Relaxed structures from a DFT study of Te on Se's site in free-standing monolayer InSe

They can include metastable forms and reference structures, such as a clean host or a free molecule. Learned potentials proposed many of the starting structures, and made any amorphous part.

A slab (In128Se127Te), relaxed in r2SCAN+rVV10:
256
Lattice="32.0571 0 0 -16.0285 27.7622 0 0 0 21" pbc="T T F"
Se 3.999 2.315 7.73
Se 8.013 2.312 7.694
Se 12.02 2.312 7.681
Se 16.029 2.312 7.675
Se 20.037 2.311 7.68
Se 24.045 2.312 7.694
Se 28.058 2.317 7.73
Se -2.002 5.776 7.73
Se 2.001 5.776 7.73
Se 6.008 5.783 7.698
Se 10.016 5.783 7.682
Se 14.024 5.783 7.674
Se 18.033 5.783 7.674
Se 22.041 5.783 7.682
Se 26.049 5.782 7.698
Se 0 9.246 7.71
Se -4.005 9.253 7.694
Se 4.005 9.254 7.694
Se 8.012 9.253 7.682
Se 12.02 9.253 7.674
Se 16.029 9.254 7.671
Se 20.037 9.253 7.673
Se 24.045 9.253 7.682
Se -6.009 12.724 7.68
Se -2.002 12.72 7.691
Se 2.002 12.72 7.691
Se 6.009 12.724 7.681
Se 10.017 12.724 7.674
Se 14.025 12.725 7.671
Se 18.032 12.725 7.671
Se 22.04 12.724 7.674
Se -8.013 16.196 7.676
Se -4.006 16.194 7.682
Se 0 16.193 7.684
Se 4.006 16.194 7.682
Se 8.013 16.196 7.676
Se 12.021 16.196 7.673
Se 16.029 16.196 7.673
Se 20.036 16.196 7.673
Se -10.017 19.667 7.68
Se -6.011 19.667 7.682
Se -2.004 19.665 7.682
Se 2.004 19.665 7.682
Se 6.011 19.667 7.682
Se 10.017 19.667 7.68
Se 14.025 19.667 7.682
Se 18.032 19.667 7.682
Se -12.021 23.138 7.694
Se -8.018 23.139 7.691
Se -4.009 23.136 7.684
Se 0 23.135 7.682
Se 4.009 23.136 7.684
Se 8.017 23.139 7.691
Se 12.02 23.138 7.694
Se 16.028 23.138 7.698
Se -14.032 26.612 7.73
Se -10.026 26.61 7.709
Se -6.015 26.606 7.691
Se -2.005 26.605 7.682
Se 2.005 26.605 7.682
Se 6.015 26.606 7.691
Se 10.024 26.609 7.71
Se 14.029 26.611 7.729
Se -0.001 2.314 7.785
In 16.029 6.941 8.947
In 20.035 6.941 8.95
In 14.025 10.411 8.946
In 18.032 10.411 8.946
In 12.022 13.881 8.947
In 16.028 13.881 8.946
In 20.036 13.881 8.947
In 4.004 0 9.001
In 8.014 0.001 8.974
In 12.022 0 8.959
In 16.029 0 8.954
In 20.035 0 8.96
In 24.041 0.001 8.976
In 28.048 0.001 8.999
In 2.016 3.478 9.034
In 6.017 3.473 8.978
In 10.021 3.471 8.96
In 14.026 3.47 8.951
In 18.031 3.47 8.951
In 22.036 3.471 8.96
In 26.038 3.472 8.981
In 30.041 3.478 9.035
In -4.013 6.946 8.98
In -0.002 6.94 9
In 4.012 6.946 8.979
In 8.017 6.942 8.963
In 12.022 6.941 8.952
In 24.04 6.942 8.963
In -6.012 10.414 8.96
In -2.005 10.411 8.975
In 2.005 10.411 8.975
In 6.013 10.413 8.96
In 10.019 10.412 8.951
In 22.038 10.412 8.951
In -8.015 13.882 8.951
In -4.008 13.881 8.959
In 0 13.881 8.964
In 4.007 13.881 8.96
In 8.015 13.882 8.951
In -10.017 17.351 8.951
In -6.011 17.351 8.954
In -2.003 17.351 8.958
In 2.003 17.351 8.958
In 6.011 17.351 8.954
In 10.017 17.351 8.951
In 14.025 17.35 8.951
In 18.032 17.35 8.951
In -12.02 20.819 8.96
In -8.014 20.821 8.96
In -4.007 20.822 8.958
In 0 20.822 8.957
In 4.007 20.822 8.958
In 8.014 20.821 8.96
In 12.02 20.819 8.96
In 16.028 20.819 8.963
In -14.024 24.286 8.979
In -10.019 24.292 8.974
In -6.011 24.292 8.964
In -2.004 24.292 8.958
In 2.004 24.292 8.958
In 6.01 24.292 8.964
In 10.018 24.29 8.976
In 14.023 24.284 8.979
In 16.026 27.748 9.034
In 12.026 0 11.744
In 16.029 0 11.74
In 20.031 0 11.745
In 10.033 3.472 11.745
In 14.029 3.472 11.736
In 18.028 3.472 11.736
In 22.024 3.472 11.746
In 8.023 6.946 11.748
In 12.026 6.943 11.737
In 16.029 6.942 11.732
In 20.031 6.944 11.735
In 24.033 6.947 11.748
In -6.019 10.423 11.745
In 6.02 10.423 11.746
In 10.023 10.414 11.736
In 14.026 10.412 11.731
In 18.031 10.412 11.731
In 22.034 10.414 11.736
In -8.018 13.884 11.736
In -4.009 13.885 11.745
In 0 13.886 11.749
In 4.009 13.885 11.745
In 8.018 13.884 11.736
In 12.023 13.88 11.732
In 16.029 13.88 11.731
In 20.034 13.88 11.732
In -10.017 17.347 11.736
In 10.017 17.347 11.736
In 14.025 17.346 11.736
In 18.032 17.346 11.736
In -6.011 17.352 11.74
In -2.003 17.353 11.743
In 2.003 17.353 11.743
In 6.011 17.352 11.74
In -12.015 20.808 11.745
In -8.012 20.818 11.745
In -4.006 20.821 11.743
In 0 20.822 11.742
In 4.006 20.821 11.743
In 8.012 20.818 11.745
In 12.015 20.808 11.745
In 16.029 20.811 11.748
In -6.007 24.29 11.749
In -2.002 24.291 11.743
In 2.002 24.291 11.743
In 6.007 24.29 11.749
In 8.023 0.001 11.759
In 24.035 -0.001 11.761
In 2.057 3.502 11.819
In 6.043 3.475 11.761
In 26.011 3.476 11.765
In 29.994 3.504 11.82
In 0.001 6.949 11.785
In 4.028 6.967 11.763
In 28.028 6.968 11.764
In -2.007 10.418 11.76
In 2.008 10.418 11.76
In -10.013 24.285 11.759
In 10.014 24.285 11.761
In 14.013 24.26 11.763
In 18.045 24.26 11.762
In 16.029 27.698 11.819
In -12.011 27.759 11.785
In 12.016 27.758 11.784
Se 8.043 2.314 13.036
Se 12.034 2.314 13.019
Se 16.029 2.314 13.014
Se 20.023 2.314 13.02
Se 24.013 2.313 13.037
Se 6.026 5.793 13.033
Se 10.029 5.787 13.019
Se 14.029 5.785 13.011
Se 18.029 5.785 13.011
Se 22.028 5.787 13.019
Se 26.03 5.794 13.035
Se -4.022 9.28 13.037
Se 0 9.273 13.041
Se 4.022 9.279 13.037
Se 8.023 9.262 13.019
Se 12.026 9.257 13.011
Se 16.029 9.255 13.008
Se 20.031 9.257 13.011
Se 24.035 9.262 13.019
Se -6.017 12.735 13.02
Se -2.006 12.736 13.027
Se 2.006 12.736 13.027
Se 6.017 12.735 13.02
Se 10.021 12.727 13.011
Se 14.026 12.724 13.008
Se 18.031 12.724 13.008
Se 22.036 12.727 13.011
Se -8.015 16.195 13.014
Se -4.008 16.199 13.018
Se 0 16.2 13.021
Se 4.008 16.199 13.018
Se 8.015 16.195 13.014
Se 12.021 16.191 13.011
Se 16.029 16.19 13.011
Se 20.036 16.191 13.011
Se -10.012 19.654 13.02
Se -6.008 19.662 13.018
Se -2.003 19.665 13.019
Se 2.003 19.665 13.019
Se 6.008 19.662 13.018
Se 10.012 19.654 13.02
Se 14.023 19.654 13.019
Se 18.035 19.654 13.019
Se -12.007 23.11 13.036
Se -8.006 23.128 13.027
Se -4.002 23.132 13.021
Se 0 23.134 13.019
Se 4.002 23.132 13.021
Se 8.006 23.128 13.028
Se 12.007 23.11 13.037
Se 16.029 23.117 13.034
Se -10.001 26.596 13.041
Se -6 26.602 13.027
Se -2 26.604 13.018
Se 2 26.604 13.018
Se 6 26.602 13.027
Se 10.002 26.596 13.042
Se 4.065 2.313 13.06
Se 27.991 2.312 13.062
Se -2.032 5.836 13.061
Se 2.032 5.834 13.06
Se -13.995 26.556 13.059
Se 13.996 26.555 13.06
Te -0.001 2.314 13.329
